Relaxed structures: amorphous SiO2/HfO2 with an oxide layer of 50% Li and 50% Y

Each slab has the added oxide between SiO2 below and HfO2 above. Learned potentials melted, quenched and relaxed it. DFT then relaxed only its middle, for up to 12 steps.

A slab (Hf24Li4O104Si24Y4), relaxed in r2SCAN:
160
Lattice="10.5 0 0 0 10.5 0 0 0 28" pbc="T T F"
O 7.487 4.775 5.025
O 4.785 4.361 5.134
O 6.222 2.207 5.297
O 2.153 3.563 5.494
O 9.976 4.324 5.458
O 9.567 6.902 5.49
Si 6.265 3.812 5.583
O 1.538 8.068 5.71
O 0.274 1.742 5.784
Si 8.825 5.439 5.788
O 9.984 9.557 5.879
O 6.051 10.086 5.857
O 8.296 1.01 5.95
Si 0.625 3.317 6.028
Si 3.409 4.463 6.017
O 2.889 5.972 6.039
O 4.306 8.141 6.114
Si 10.488 8.053 6.228
Si 6.728 1.001 6.281
Si 9.77 0.587 6.371
Si 2.859 7.511 6.478
Si 5.507 8.925 6.86
O 6.395 3.799 7.203
O 8.242 5.737 7.274
O 6.797 7.999 7.298
O 0.604 3.731 7.582
O 3.838 4.085 7.551
O 6.477 1.127 7.909
O 0.049 7.833 7.88
O 9.853 0.628 7.978
Si 7.15 6.618 8.091
O 2.609 7.785 8.062
Si 5.287 4.387 8.213
O 4.895 9.647 8.178
O 5.663 5.964 8.279
Si 1.283 8.171 8.83
O 1.25 9.758 9.099
Si 0.701 3.466 9.156
Si 0.279 0.584 9.297
O 1.218 1.932 9.323
Si 6.253 1.907 9.338
O 5.459 3.409 9.493
O 1.713 4.64 9.616
O 7.832 6.798 9.576
Si 4.816 9.855 9.815
O 7.649 2.241 10.039
O 9.811 3.636 9.956
O 5.318 0.884 10.138
O 1.249 7.325 10.212
O 3.417 9.599 10.483
O 5.852 8.867 10.619
Si 1.72 5.796 10.732
O 10.245 0.314 10.764
Si 8.564 3.25 10.946
O 7.697 4.672 11.143
Si 7.914 6.318 11.147
O 3.262 5.908 11.223
Li 5.572 4.755 11.389
Y 1.594 9.674 11.516
O 0.792 5.425 11.949
O 6.519 6.769 11.881
O 9.079 6.848 12.111
Si 5.751 8.21 12.096
Li 10.471 1.581 12.171
O 8.926 2.594 12.33
O 1.776 0.999 12.588
O 4.281 7.749 12.666
Si 3.679 6.237 12.783
O 4.776 5.101 13.124
O 1.078 8.405 13.164
O 6.287 9.162 13.279
Hf 0.148 6.654 13.403
O 2.439 6.226 13.838
Li 8.002 2.052 13.913
Si 2.397 1.131 14.061
O 3.057 2.542 14.342
O 3.6 10.459 14.297
O 0.025 4.844 14.522
Y 6.2 5.07 14.81
O 8 3.778 14.876
Hf 5.379 9.818 14.916
O 1.226 0.609 15.082
Y 2.338 4.34 15.07
O 6.767 0.89 15.168
Y 2.005 8.834 15.219
O 7.145 6.939 15.373
O 0.161 7.386 15.43
Si 9.486 4.015 15.465
O 4.255 8.205 15.68
O 10.214 2.647 15.909
O 4.219 5.21 15.887
O 9.366 4.945 16.872
O 1.656 5.061 17.022
Si 7.231 6.779 16.97
O 5.59 10.161 17.002
Hf 7.083 1.091 17.13
Hf 0.658 1.254 17.089
O 6.557 5.224 17.071
Hf 4.032 6.766 17.099
O 2.153 7.522 17.116
O 2.026 10.147 17.137
O 9.143 0.226 17.181
Hf 0.226 6.58 17.239
O 2.385 2.409 17.377
Li 3.845 1.221 17.619
O 5.44 2.304 17.643
O 8.574 7.463 17.642
O 5.979 7.522 17.738
O 7.784 2.696 18.217
O 0.24 2.704 18.633
Hf 1.977 3.91 18.599
Hf 5.886 3.992 18.569
Hf 9.229 9.353 18.641
Hf 9.179 3.976 18.73
O 0.287 8.02 18.68
Hf 2.106 9.008 18.715
Hf 5.391 9.212 18.771
O 3.978 4.881 18.878
O 3.84 7.896 18.905
O 7.308 10.21 19.046
O 0.406 10.484 19.148
O 0.354 5.277 19.169
O 3.85 10.461 19.187
O 7.494 5.109 19.295
O 2.15 4.005 20.812
O 5.652 4.002 20.81
O 9.147 4.004 20.809
O 2.154 9.255 20.816
O 5.648 9.253 20.81
O 9.149 9.253 20.813
O 2.15 1.283 21.008
O 5.648 1.281 21.009
O 9.149 1.28 21.006
O 2.151 6.533 21.006
O 5.65 6.53 21.004
O 9.15 6.532 21.007
Hf 0.399 0.17 21.297
Hf 3.899 0.168 21.298
Hf 7.397 0.169 21.294
Hf 0.399 5.42 21.294
Hf 3.9 5.418 21.293
Hf 7.399 5.418 21.293
Hf 2.149 2.756 22.397
Hf 5.649 2.756 22.397
Hf 9.148 2.756 22.394
Hf 2.151 8.004 22.399
Hf 5.65 8.005 22.395
Hf 9.15 8.005 22.398
O 0.399 1.611 22.821
O 3.897 1.609 22.823
O 7.4 1.61 22.819
O 0.396 4.052 22.768
O 3.901 4.051 22.768
O 7.399 4.053 22.771
O 0.401 6.859 22.821
O 3.901 6.857 22.819
O 7.4 6.859 22.819
O 0.399 9.301 22.772
O 3.903 9.3 22.774
O 7.397 9.302 22.769

A slab (Hf24Li4O104Si24Y4), relaxed in r2SCAN:
160
Lattice="10.5 0 0 0 10.5 0 0 0 28" pbc="T T F"
O 8.751 1.072 5.124
O 0.899 1.515 5.24
O 9.747 3.645 5.331
O 7.981 8.925 5.401
O 6.188 0.344 5.601
O 9.071 6.394 5.608
O 3.649 1.097 5.655
Si 9.928 2.061 5.711
Si 7.746 10.481 5.841
O 7.373 4.471 5.98
Si 8.949 4.845 6.113
Si 2.13 1.106 6.239
Si 8.864 7.868 6.283
O 10.311 8.581 6.362
Si 5.07 1.144 6.454
O 5.533 2.681 6.62
O 1.906 10.106 6.815
Si 6.373 3.944 7.13
O 9.815 1.931 7.34
O 8.029 0.079 7.447
O 2.064 2.247 7.372
O 5.334 5.141 7.471
Si 0.784 9.171 7.499
O 9.45 4.824 7.67
O 8.181 7.773 7.768
O 4.922 0.519 7.954
O 1.421 7.861 8.184
Si 9.256 0.728 8.279
O 7.304 3.575 8.424
O 10.433 10.126 8.511
O 3.167 4.187 8.621
Si 4.35 5.271 8.74
Si 2.384 2.801 8.836
O 3.718 6.763 8.819
Si 8.464 4.621 8.976
Si 2.103 6.998 9.335
Si 8.18 7.55 9.372
Si 4.499 0.636 9.52
O 7.733 5.997 9.482
O 3.499 1.9 9.616
O 8.872 1.207 9.747
O 1.052 2.983 9.668
O 1.267 5.639 9.697
O 7.013 8.502 10.013
O 5.989 0.592 10.224
O 9.441 4.289 10.211
O 5.042 5.052 10.198
O 9.555 7.784 10.233
Si 0.552 4.336 10.402
O 3.711 9.989 10.387
O 1.73 7.979 10.578
Li 5.409 7.364 11.021
Si 6.672 9.819 10.977
Si 0.265 8.501 11.088
O 0.031 10.098 11.094
Si 9.306 0.681 11.236
O 8.006 10.286 11.723
O 0.936 4.214 11.949
Si 5.089 4.766 11.852
O 5.533 9.159 11.937
Si 4.033 9.914 12.037
O 9.622 1.887 12.196
O 6.242 3.751 12.236
O 3.614 4.062 12.319
O 5.169 6.273 12.463
O 0.396 8.126 12.682
O 4.091 0.765 12.819
O 3.042 8.801 12.753
Li 5.05 2.377 12.901
Li 7.964 3.135 13.007
Si 2.151 4.196 13.062
Si 1.567 9.005 13.514
O 1.197 0.013 13.747
O 2.016 5.65 13.716
Y 0.035 1.715 14.19
O 1.794 3.096 14.202
Y 3.78 6.835 14.363
O 8.236 1.776 14.455
O 8.995 4.63 14.528
Y 6.974 6.503 14.64
Y 0.048 6.335 14.656
Li 3.81 1.074 14.785
O 5.538 2.219 14.78
O 5.154 5.161 14.818
O 1.762 8.12 14.849
O 5.472 8.099 14.819
O 8.844 7.694 14.864
Si 6.899 1.507 15.299
O 6.703 0.068 16.046
Hf 5.137 3.859 16.267
O 7.131 5.037 16.349
O 0.009 2.285 16.415
Hf 8.848 3.86 16.423
O 0.257 4.86 16.415
O 3.291 4.86 16.447
O 3.546 10.064 16.414
O 3.512 2.33 16.542
O 0.1 9.95 16.481
O 7.152 2.498 16.648
O 3.584 7.506 16.623
O 0.18 7.402 16.679
Hf 8.993 8.604 16.747
Hf 5.257 8.804 16.739
O 7.073 7.689 16.767
Hf 1.816 3.522 16.896
Hf 1.857 8.846 16.924
Hf 10.454 0.904 18.036
O 5.297 4.979 18.049
O 8.638 10.229 18.002
Hf 3.635 0.932 18.069
O 8.851 4.989 18.132
Hf 3.558 6.106 18.125
Hf 7.028 6.16 18.119
Hf 7.017 1.022 18.16
Hf 0.121 6.06 18.193
O 5.372 10.223 18.245
O 1.817 10.307 18.311
O 1.816 4.923 18.444
O 1.741 2.276 18.501
O 5.282 7.483 18.543
O 8.902 7.497 18.535
O 5.293 2.221 18.572
O 8.852 2.199 18.581
O 1.851 7.522 18.561
O 0.062 1.09 20.221
O 3.564 1.085 20.219
O 7.068 1.084 20.219
O 0.07 6.341 20.226
O 3.562 6.333 20.224
O 7.063 6.334 20.221
O 0.065 3.618 20.412
O 3.565 3.611 20.416
O 7.067 3.611 20.415
O 0.067 8.866 20.415
O 3.565 8.86 20.418
O 7.067 8.86 20.416
Hf 1.813 2.499 20.701
Hf 5.314 2.498 20.703
Hf 8.817 2.498 20.705
Hf 1.815 7.747 20.71
Hf 5.315 7.747 20.707
Hf 8.817 7.749 20.706
Hf 0.066 5.084 21.807
Hf 3.564 5.082 21.807
Hf 7.066 5.082 21.805
Hf 0.066 10.336 21.805
Hf 3.566 10.334 21.803
Hf 7.067 10.333 21.804
O 1.814 1.128 22.174
O 5.315 1.126 22.176
O 8.814 1.127 22.18
O 1.813 3.934 22.231
O 5.316 3.934 22.229
O 8.817 3.935 22.233
O 1.815 6.377 22.186
O 5.314 6.375 22.179
O 8.813 6.376 22.177
O 1.815 9.188 22.234
O 5.316 9.185 22.23
O 8.817 9.185 22.232

A slab (Hf24Li4O104Si24Y4), relaxed in r2SCAN:
160
Lattice="10.5 0 0 0 10.5 0 0 0 29" pbc="T T F"
O 8.5 3.417 5.253
O 6.526 1.433 5.772
Si 7.221 2.867 6.173
O 3.839 0.305 6.341
O 5.876 3.805 6.386
Si 9.366 3.855 6.643
Si 5.399 0.698 6.738
O 9.153 5.465 6.795
O 0.466 3.497 6.863
O 6.089 9.77 7.006
O 1.533 9.385 7.192
Si 2.679 0.043 7.489
O 8.234 2.994 7.525
O 3.312 3.668 7.486
O 7.688 7.738 7.583
O 1.906 1.447 7.721
Si 4.943 3.433 7.696
Si 1.785 3.06 7.788
O 5.182 1.82 7.928
Si 8.811 6.591 7.916
O 10.291 7.312 8.108
Si 6.584 8.789 8.173
Si 1.046 8.331 8.371
O 2.461 7.602 8.815
O 5.242 8.067 8.796
O 3.459 9.999 8.835
O 5.672 4.279 8.876
O 8.081 5.749 9.113
O 7.314 9.8 9.222
O 1.367 3.552 9.284
Si 3.756 8.474 9.367
O 0.505 9.265 9.585
Si 6.973 4.71 9.784
O 7.752 3.4 10.348
Si 7.379 10.116 10.771
Si 1.227 3.734 10.889
O 6.705 1.039 11.022
O 3.887 8.495 10.981
Si 10.349 9.155 11.047
O 0.542 5.186 11.133
O 6.375 5.468 11.147
O 8.925 9.919 11.178
O 9.979 7.581 11.312
O 6.472 8.917 11.397
O 0.242 2.611 11.498
Si 7.364 2.4 11.585
O 2.642 3.522 11.634
O 0.881 9.746 12.112
Si 0.224 6.35 12.223
Si 5.003 8.708 12.175
Y 7.724 7.255 12.438
O 8.558 1.87 12.498
O 6.354 3.225 12.505
Si 5.926 4.78 12.653
Si 10.029 2.355 12.932
O 5.236 7.407 13.046
O 4.798 10.026 13.042
Si 3.314 3.366 13.124
O 4.377 4.654 13.067
O 1.438 6.779 13.111
O 9.469 6.126 13.232
O 3.999 1.901 13.283
Li 3.186 7.01 13.621
O 6.918 5.542 13.66
Si 0.966 10.217 13.669
O 0.326 1.205 13.769
O 7.916 8.886 13.759
O 9.951 3.528 13.991
Si 3.991 0.477 14.08
O 2.497 10.3 14.112
Li 8.573 4.71 14.28
O 2.409 3.557 14.401
O 10.496 9.247 14.549
Si 8.852 9.276 15.038
Y 0.203 6.78 15.301
O 2.457 7.62 15.312
Li 3.224 4.925 15.539
O 4.629 0.579 15.57
Y 6.697 6.87 15.603
Y 0.655 3.007 15.785
O 8.526 0.085 15.889
O 8.798 7.91 15.879
O 8.643 5.383 15.975
O 1.394 5.123 16.11
O 5.053 5.465 16.056
O 4.989 8.36 16.257
O 1.962 1.408 16.431
Li 3.676 2.027 16.46
Si 3.446 7.93 16.485
O 3.048 9.202 17.526
Hf 5.198 10.264 17.484
O 10.199 1.431 17.644
O 3.287 6.723 17.635
O 10.468 6.635 17.707
O 6.965 9.189 17.739
O 3.32 4.038 17.808
O 10.379 4.025 17.843
O 6.845 6.516 17.754
O 10.397 9.415 17.849
Hf 1.484 0.249 17.937
O 6.899 4.03 17.855
Hf 8.649 5.354 17.932
Hf 8.564 0.079 17.983
O 6.61 1.168 18.009
Hf 5.172 5.221 17.992
Hf 1.561 5.353 18.116
O 3.913 1.183 18.303
Hf 6.968 2.704 19.313
Hf 10.276 2.651 19.328
Hf 6.857 7.903 19.293
Hf 10.366 7.987 19.292
Hf 3.24 2.728 19.355
Hf 3.318 7.99 19.389
O 1.531 1.551 19.468
O 5.041 6.703 19.491
O 8.639 6.813 19.452
O 8.602 1.491 19.55
O 1.633 6.804 19.594
O 5.036 9.313 19.557
O 5.098 3.706 19.732
O 8.591 9.312 19.75
O 8.608 4.029 19.759
O 1.586 4.055 19.786
O 1.683 9.346 19.777
O 3.348 2.883 21.439
O 6.845 2.887 21.442
O 10.351 2.891 21.437
O 3.35 8.135 21.43
O 6.849 8.139 21.434
O 10.349 8.141 21.438
O 3.351 0.162 21.632
O 6.851 0.166 21.627
O 10.351 0.167 21.625
O 3.349 5.409 21.626
O 6.851 5.414 21.629
O 10.348 5.418 21.636
Hf 1.596 4.299 21.921
Hf 5.099 4.294 21.92
Hf 8.6 4.301 21.923
Hf 1.6 9.549 21.916
Hf 5.101 9.548 21.916
Hf 8.601 9.55 21.917
Hf 3.35 1.632 23.023
Hf 6.851 1.632 23.023
Hf 10.351 1.634 23.019
Hf 3.351 6.882 23.014
Hf 6.851 6.885 23.017
Hf 10.35 6.888 23.023
O 1.599 0.484 23.445
O 5.103 0.485 23.444
O 8.601 0.484 23.445
O 1.596 2.926 23.395
O 5.096 2.927 23.399
O 8.602 2.926 23.393
O 1.602 5.737 23.447
O 5.1 5.736 23.44
O 1.602 8.178 23.389
O 5.099 8.177 23.388
O 8.599 8.179 23.391
O 8.598 5.738 23.451

A slab (Hf24Li4O104Si24Y4), relaxed in r2SCAN:
160
Lattice="10.5 0 0 0 10.5 0 0 0 28" pbc="T T F"
O 1.021 2.878 5.091
O 8.848 3.365 5.071
O 9.662 0.844 5.222
O 8.934 8.699 5.218
O 3.728 3.622 5.257
O 1.872 5.429 5.278
O 8.555 5.945 5.301
O 5.6 1.878 5.559
Si 10.038 2.383 5.611
O 6.349 4.383 5.553
Si 2.183 3.877 5.686
Si 7.954 4.515 5.817
O 3.03 7.819 5.905
Si 5.149 3.364 6.005
Si 9.135 7.288 6.02
Si 8.817 10.15 5.953
O 4.617 9.996 6.074
O 7.244 10.468 6.07
Si 1.817 6.752 6.233
O 0.26 7.228 6.198
Si 5.798 0.552 6.45
Si 4.233 8.568 6.74
O 5.679 7.827 6.935
O 10.024 2.492 7.239
O 2.139 3.711 7.307
O 8.171 4.303 7.433
O 8.223 7.359 7.379
O 9.385 9.998 7.455
O 4.959 3.397 7.632
O 2.187 6.271 7.744
O 5.723 0.973 8.032
Si 6.803 7.678 8.104
Si 9.48 3.697 8.181
O 0.044 4.913 8.283
Si 1.66 4.864 8.34
O 3.749 8.803 8.254
O 1.15 9.013 8.252
Si 10.202 9.527 8.736
Si 5.249 2.316 8.854
O 6.9 9.007 9.032
O 6.352 6.511 9.149
Si 2.485 8.922 9.221
O 9.416 3.031 9.622
O 9.337 8.475 9.679
O 10.307 0.315 9.761
O 4.023 1.895 9.831
O 6.433 2.959 9.832
O 2.271 4.56 9.761
O 2.824 10.184 10.131
O 2.248 7.644 10.182
Si 7.886 8.874 10.318
Si 6.036 6.685 10.737
Si 3.34 0.948 11.025
O 8.003 10.34 11.043
Si 9.624 0.315 11.246
Si 9.668 3.307 11.18
Si 6.769 3.73 11.242
O 4.634 7.323 11.152
O 5.989 5.172 11.323
O 7.226 7.718 11.296
Si 2.153 4.388 11.353
O 0.555 4.006 11.635
O 8.344 4.167 11.559
Si 3.041 7.299 11.558
O 9.525 1.838 11.897
O 3.235 3.372 11.892
O 2.089 1.093 12.039
O 2.619 5.793 12.026
O 4.589 0.563 12.068
Li 6.623 0.87 12.148
O 10.205 9.765 12.241
O 6.293 2.917 12.524
O 2.745 8.282 12.729
Li 2.291 2.405 13.344
Y 4.588 4.223 13.436
Y 1.498 9.871 13.374
Si 4.714 0.544 13.734
O 6.174 10.346 13.896
O 6.066 6.064 14.046
Li 9.54 2.192 14.162
O 2.473 3.983 14.345
O 4.36 2.002 14.356
O 3.618 10.094 14.543
Y 6.601 8.173 14.581
O 0.444 1.146 14.746
O 0.195 8.865 14.879
Hf 7.515 4.91 14.994
O 8.288 6.78 15.058
O 9.366 3.828 15.183
O 5.824 3.871 15.378
Hf 1.187 4.301 15.752
O 0.824 6.192 15.873
Hf 9.902 7.521 15.956
O 8.443 9.317 15.997
Hf 10.237 0.016 16.119
O 8.279 1.481 16.234
Hf 4.451 2.892 16.479
O 5.777 8.96 16.467
Hf 3.653 10.227 16.556
O 2.995 4.439 16.803
O 1.646 9.809 16.75
Hf 7.051 0.009 16.944
O 5.27 1.034 16.891
O 2.812 1.615 17.014
O 7.821 4.84 16.964
Hf 9.019 3.009 17.316
O 0.432 3.49 17.486
O 10.309 8.243 17.8
O 10.204 1.147 17.859
O 3.642 8.754 17.877
O 5.144 3.737 18.168
O 5.091 6.233 18.408
Hf 1.507 1.745 18.542
Hf 1.704 8.584 18.488
Hf 6.758 5.019 18.65
Hf 3.458 5.059 18.63
O 7.28 9.907 18.776
Y 5.592 8.275 18.856
Li 8.772 8.397 18.924
O 7.909 3.331 19.007
O 2.346 6.725 19.092
O 7.499 6.859 19.118
O 2.485 3.344 19.225
O 2.05 10.404 19.23
O 3.925 1.539 20.791
O 9.173 1.536 20.771
O 3.923 5.037 20.79
O 9.173 5.031 20.775
O 3.926 8.533 20.789
O 9.173 8.537 20.773
O 1.397 1.535 20.978
O 6.644 1.532 20.974
O 1.399 5.031 20.98
O 6.644 5.034 20.968
O 1.4 8.536 20.98
O 6.645 8.532 20.965
Hf 2.515 3.283 21.276
Hf 7.762 3.284 21.253
Hf 2.516 6.784 21.273
Hf 7.764 6.783 21.253
Hf 2.514 10.286 21.272
Hf 7.762 10.283 21.252
Hf 5.18 1.531 22.372
Hf 10.421 1.533 22.361
Hf 5.181 5.032 22.369
Hf 10.425 5.03 22.363
Hf 5.182 8.53 22.368
Hf 10.425 8.534 22.36
O 3.886 3.287 22.749
O 9.13 3.282 22.728
O 3.885 6.784 22.749
O 9.132 6.784 22.727
O 3.885 10.286 22.744
O 9.129 10.289 22.726
O 1.072 3.28 22.797
O 6.329 3.284 22.786
O 1.071 6.783 22.79
O 6.329 6.783 22.784
O 1.07 10.283 22.793
O 6.328 10.277 22.786

A slab (Hf24Li4O104Si24Y4), relaxed in r2SCAN:
160
Lattice="10.5 0 0 0 10.5 0 0 0 29" pbc="T T F"
O 0.058 4.29 5.466
O 0.013 8.662 5.458
O 8.322 10.027 5.536
O 9.067 2.102 5.574
O 1.52 6.485 5.708
O 8.272 7.332 5.731
O 2.605 4.09 5.831
O 2.578 8.879 5.797
O 6.614 1.457 5.855
O 8.034 4.657 5.928
Si 9.26 3.594 6.135
Si 9.034 8.709 6.107
Si 8.101 0.973 6.21
Si 1.323 4.971 6.205
Si 1.286 8.006 6.186
O 4.821 10.1 6.221
O 4.25 2.17 6.315
O 4.728 7.453 6.352
Si 3.943 8.838 6.648
Si 5.319 1.043 6.711
Si 3.852 3.66 6.743
O 4.949 4.838 6.653
Si 8.076 6.075 6.735
Si 5.199 6.271 7.358
O 6.773 6.34 7.619
O 9.126 8.83 7.732
O 8.233 0.871 7.833
O 9.481 3.463 7.752
O 1.112 4.947 7.833
O 9.29 6.03 7.816
O 1.049 8.034 7.798
O 3.565 8.89 8.227
O 5.707 0.946 8.301
O 3.523 3.583 8.303
Si 10.117 4.784 8.456
Si 10.39 8.672 8.734
O 4.507 6.543 8.805
Si 7.152 0.854 9.052
O 1.491 1.993 9.08
O 0.381 10.129 9.106
Si 3.389 7.698 9.378
Si 2.974 2.596 9.491
O 3.84 1.226 9.746
O 2.044 6.847 9.692
Li 7.702 8.039 9.666
O 7.212 10.007 9.929
O 7.324 2.182 9.958
O 10.386 5.14 10.012
O 10.121 7.726 10.034
Si 0.91 0.797 10.067
Si 0.683 6.503 10.524
O 3.626 8.807 10.525
Si 3.637 10.429 10.726
O 10.142 1.246 10.92
O 2.949 3.418 10.876
O 2.056 0.211 11.091
O 6.414 7.992 11.072
Si 7.348 2.985 11.373
O 6.754 4.485 11.383
Si 6.484 9.569 11.392
O 5.06 10.426 11.579
Y 5.478 6.187 11.78
O 3.484 6.614 11.792
O 8.876 3.205 11.94
O 0.962 6.393 12.11
Si 10.065 2.131 12.291
O 0.928 2.948 12.456
Si 2.54 3.132 12.478
O 6.605 2.205 12.563
O 7.446 9.908 12.586
Si 2.429 6.164 12.905
Li 4.962 1.313 13
O 3.365 2.016 13.196
O 2.751 4.571 13.216
O 9.744 1.228 13.567
O 5.416 5.803 13.863
Y 7.141 4.313 14.01
Hf 7.48 0.811 14.058
O 2.688 6.703 14.401
O 5.65 0.791 14.691
O 8.005 2.607 14.853
O 8.543 5.58 15.044
Hf 4.03 5.421 15.383
O 5.709 3.993 15.679
O 8.328 10.493 15.66
Y 9.826 1.974 15.756
O 0.317 4.167 15.815
Y 4.628 1.948 16.148
O 3.226 3.711 16.104
Si 9.534 5.093 16.197
Li 9.333 8.985 16.406
O 0.609 9.165 16.896
O 1.234 1.99 17.016
O 5.115 6.088 16.984
O 8.685 3.929 17.107
O 10.125 6.316 17.14
O 5.664 9.532 17.055
O 2.529 5.945 17.244
O 6.462 2.198 17.394
Hf 1.711 3.953 17.445
Hf 7.291 0.27 17.509
Hf 6.617 4.259 17.531
Hf 6.401 7.705 17.506
Hf 1.754 0.132 17.693
O 9.111 1.226 17.795
O 3.686 0.812 17.853
Hf 1.364 7.547 17.921
O 8.057 8.859 17.896
O 7.57 6.123 17.955
O 2.878 8.887 18.021
O 0.075 4.258 18.752
Hf 3.95 5.83 18.994
O 5.181 7.699 19.008
Hf 4.541 9.734 18.999
Hf 9.245 2.728 19.052
O 5.429 4.371 19.12
Hf 9.255 5.958 19.122
O 6.25 0.343 19.28
O 2.607 4.214 19.318
O 0.957 0.231 19.396
O 10.469 7.595 19.387
Li 9.416 9.21 19.361
O 7.931 4.189 19.632
O 2.421 6.946 19.757
O 8.26 1.736 20.485
O 0.202 2.361 20.601
O 3.355 10.096 20.628
O 10.474 5.522 20.866
O 8.239 6.602 20.854
O 8.411 9.433 20.91
O 4.822 5.816 20.97
O 5.727 9.19 21.051
Hf 1.33 3.985 21.216
Hf 6.314 4.298 21.237
Hf 6.756 0.536 21.319
Hf 1.615 0.64 21.251
O 5.619 2.376 21.392
Hf 1.222 7.247 21.473
O 0.764 9.216 21.588
O 2.642 2.536 21.743
Hf 6.893 7.72 21.999
Hf 9.313 2.221 22.162
O 2.258 5.442 22.222
O 7.947 3.716 22.283
Hf 9.102 5.529 22.379
Hf 4.101 9.356 22.454
Hf 9.486 9.5 22.62
O 6.824 5.792 22.685
O 2.805 7.769 22.68
O 8.136 0.677 22.827
O 0.134 0.771 22.772
Hf 4.229 2.126 22.825
O 10.41 3.909 22.804
Hf 4.112 6.029 22.785
O 5.42 0.437 22.945
O 10.185 7.189 22.865
O 2.907 0.418 22.984
O 5.19 7.742 23.218
O 4.559 4.076 23.299
O 7.952 8.477 23.392

A slab (Hf24Li4O104Si24Y4), relaxed in r2SCAN:
160
Lattice="10.5 0 0 0 10.5 0 0 0 28" pbc="T T F"
O 4.976 3.59 5.131
O 7.311 4.863 5.183
O 5.118 6.359 5.191
O 6.064 8.851 5.243
O 5.819 0.955 5.332
O 8.697 2.614 5.437
O 8.28 0.032 5.464
O 0.345 1.408 5.51
O 3.318 1.573 5.609
Si 5.746 4.946 5.647
O 3.46 8.271 5.846
Si 4.845 2.131 5.883
O 9.864 5.05 5.941
Si 5.002 7.804 5.921
Si 6.719 10.214 5.868
Si 9.296 1.217 6.013
Si 8.514 4.124 5.995
Si 1.825 1.175 6.187
O 1.703 10.051 6.193
O 1.164 7.209 6.398
Si 2.095 8.552 6.673
Si 0.31 5.913 6.972
O 5.679 4.941 7.28
O 5.481 2.404 7.393
O 1.847 2.175 7.475
O 7.958 3.794 7.492
O 5.318 7.782 7.521
O 6.62 9.999 7.505
O 9.252 0.925 7.643
O 1.253 4.799 7.705
Si 6.4 3.652 7.964
O 9.771 6.56 7.998
O 2.117 8.838 8.272
Si 1.799 3.466 8.454
Si 5.643 9.071 8.454
O 8.858 8.914 8.672
O 4.357 10.012 8.772
Si 8.778 0.043 8.909
Si 9.243 7.335 9.314
O 3.056 3.897 9.425
Si 2.921 9.662 9.441
O 7.434 0.858 9.499
O 6.443 3.966 9.559
O 0.789 3.336 9.763
O 6.115 8.499 9.895
O 2.124 0.347 9.994
O 8.169 6.08 9.988
O 9.634 0.675 10.247
Si 7.665 4.544 10.47
Li 0.896 1.421 10.554
O 8.597 3.194 10.618
O 10.188 7.629 10.553
O 3.49 8.54 10.627
Si 8.309 1.588 10.686
Si 1.992 4.048 10.717
Si 5.057 8.71 11.164
O 1.844 5.486 11.358
O 5.404 10.217 11.695
O 2.124 2.871 11.824
Li 7.02 6.778 11.775
Y 1.315 7.556 11.902
O 7.128 4.84 12.002
O 7.689 1.169 12.105
O 5.474 7.638 12.269
O 1.825 9.544 12.538
Si 6.381 0.443 12.761
Si 2.137 2.609 13.406
O 3.037 1.224 13.592
O 5.616 1.552 13.583
Si 7.454 4.784 13.639
Si 2.701 10.111 13.715
O 9.036 4.434 13.873
O 6.923 9.845 13.866
O 0.679 2.502 14.047
O 7.31 6.37 14.087
O 3.955 9.232 14.136
O 3.087 3.626 14.22
O 0.23 7.902 14.188
Y 5.697 8.078 14.448
O 6.504 3.84 14.559
O 9.532 10.364 14.604
Hf 4.55 2.421 14.969
Si 0.202 9.33 14.974
O 1.641 10.171 14.981
Y 9.312 6.488 15.288
Hf 9.917 3.221 15.415
Hf 7.854 10.317 15.676
O 8.396 1.883 16.133
Li 2.534 3.855 16.08
O 0.711 4.703 16.065
O 8.517 8.42 16.088
O 3.187 1.65 16.345
O 4.591 4.088 16.369
O 8.571 4.565 16.363
O 6.052 9.216 16.352
O 5.741 1.817 16.569
Hf 6.762 3.614 16.682
O 0.289 9.305 16.651
O 0.262 2.013 17.023
Hf 1.661 0.424 17.093
O 9.835 6.584 17.439
O 6.361 5.472 17.501
O 2.962 9.365 17.479
O 2.828 6.543 17.706
Hf 1.073 5.42 17.916
O 8.107 10.339 17.871
O 2.656 4.042 18.121
Hf 4.409 5.232 18.067
Hf 9.56 8.628 18.137
Hf 9.12 1.662 18.231
Hf 4.297 1.863 18.228
Hf 6.301 9.015 18.249
O 7.838 3.172 18.427
Y 8.285 5.433 18.547
O 2.539 1.109 18.707
O 7.805 7.734 18.674
Li 1.541 2.694 18.769
O 4.97 7.488 18.849
O 0.021 0.122 18.858
O 5.402 0.245 18.909
O 5.224 3.576 18.934
O 0.047 3.998 18.928
Hf 2.864 8.187 18.879
O 0.822 7.504 18.997
O 4.063 2.043 20.548
O 9.314 2.039 20.548
O 4.065 5.536 20.543
O 9.313 5.541 20.543
O 4.063 9.052 20.541
O 9.311 9.051 20.539
O 1.338 2.041 20.747
O 6.589 2.038 20.737
O 1.335 5.538 20.74
O 6.587 5.534 20.744
O 1.336 9.042 20.737
O 6.585 9.037 20.74
Hf 0.22 0.291 21.032
Hf 5.47 0.288 21.029
Hf 0.222 3.788 21.035
Hf 5.47 3.784 21.034
Hf 0.223 7.291 21.027
Hf 5.476 7.286 21.03
Hf 2.807 2.039 22.134
Hf 8.053 2.035 22.13
Hf 2.808 5.538 22.126
Hf 8.058 5.535 22.129
Hf 2.807 9.043 22.124
Hf 8.058 9.04 22.126
O 4.096 0.291 22.503
O 9.345 0.287 22.504
O 4.098 3.79 22.507
O 9.346 3.79 22.503
O 1.661 7.291 22.549
O 4.1 7.292 22.496
O 9.35 7.292 22.496
O 1.654 0.288 22.558
O 6.903 0.288 22.555
O 1.657 3.792 22.561
O 6.906 3.783 22.559
O 6.911 7.286 22.555
